Relaxed crystal structures

AuTaS2 (P-6m2), relaxed in r2SCAN:
{"group": "P-6m2", "cell": {"a": 3.328, "c": 7.743}, "sites": [["Au", "1a", 0, 0, 0], ["Ta", "1d", "1/3", "2/3", 0.5], ["S", "2g", 0, 0, 0.301]]}

TaMoS4 (P-6m2), relaxed in r2SCAN:
{"group": "P-6m2", "cell": {"a": 3.265, "c": 12.819}, "sites": [["Ta", "1a", 0, 0, 0], ["Mo", "1b", 0, 0, 0.5], ["S", "2h", "1/3", "2/3", 0.1229], ["S", "2i", "2/3", "1/3", 0.3809]]}

SnTaS2 (P-6m2), relaxed in r2SCAN:
{"group": "P-6m2", "cell": {"a": 3.327, "c": 8.765}, "sites": [["Sn", "1a", 0, 0, 0], ["Ta", "1d", "1/3", "2/3", 0.5], ["S", "2g", 0, 0, 0.3229]]}

TaReS (P4/nmm), relaxed in r2SCAN:
{"group": "P4/nmm", "origin": 2, "cell": {"a": 3.026, "c": 11.453}, "sites": [["Re", "2c", 0.25, 0.25, 0.0611], ["Ta", "2c", 0.25, 0.25, 0.7567], ["S", "2c", 0.25, 0.25, 0.3599]]}

TaMoS (P4/nmm), relaxed in r2SCAN:
{"group": "P4/nmm", "origin": 2, "cell": {"a": 3.268, "c": 9.643}, "sites": [["Mo", "2c", 0.25, 0.25, 0.0751], ["Ta", "2c", 0.25, 0.25, 0.7573], ["S", "2c", 0.25, 0.25, 0.35]]}

TiTaS4 (P-3m1), relaxed in r2SCAN:
{"group": "P-3m1", "cell": {"a": 3.4, "c": 12.117}, "sites": [["Ta", "1a", 0, 0, 0], ["Ti", "1b", 0, 0, 0.5], ["S", "2d", "1/3", "2/3", 0.1243], ["S", "2d", "1/3", "2/3", 0.6167]]}

HgTaS2 (P-6m2), relaxed in r2SCAN:
{"group": "P-6m2", "cell": {"a": 3.313, "c": 9.496}, "sites": [["Hg", "1a", 0, 0, 0], ["Ta", "1d", "1/3", "2/3", 0.5], ["S", "2g", 0, 0, 0.3365]]}

HgTaS2 (P-6m2), relaxed in r2SCAN:
{"group": "P-6m2", "cell": {"a": 3.321, "c": 9.171}, "sites": [["Hg", "1e", "2/3", "1/3", 0], ["Ta", "1d", "1/3", "2/3", 0.5], ["S", "2g", 0, 0, 0.3304]]}

HgTaS2 (P-6m2), relaxed in r2SCAN:
{"group": "P-6m2", "cell": {"a": 3.323, "c": 9.357}, "sites": [["Hg", "1c", "1/3", "2/3", 0], ["Ta", "1d", "1/3", "2/3", 0.5], ["S", "2g", 0, 0, 0.334]]}

TaWSe2S2 (P-6m2), relaxed in r2SCAN:
{"group": "P-6m2", "cell": {"a": 3.328, "c": 13.178}, "sites": [["Ta", "1a", 0, 0, 0], ["W", "1b", 0, 0, 0.5], ["S", "2h", "1/3", "2/3", 0.1178], ["Se", "2i", "2/3", "1/3", 0.3743]]}

TaWSe2S2 (P-6m2), relaxed in PBE:
{"group": "P-6m2", "cell": {"a": 3.331, "c": 14.38}, "sites": [["Ta", "1a", 0, 0, 0], ["W", "1b", 0, 0, 0.5], ["S", "2h", "1/3", "2/3", 0.1089], ["Se", "2i", "2/3", "1/3", 0.3834]]}
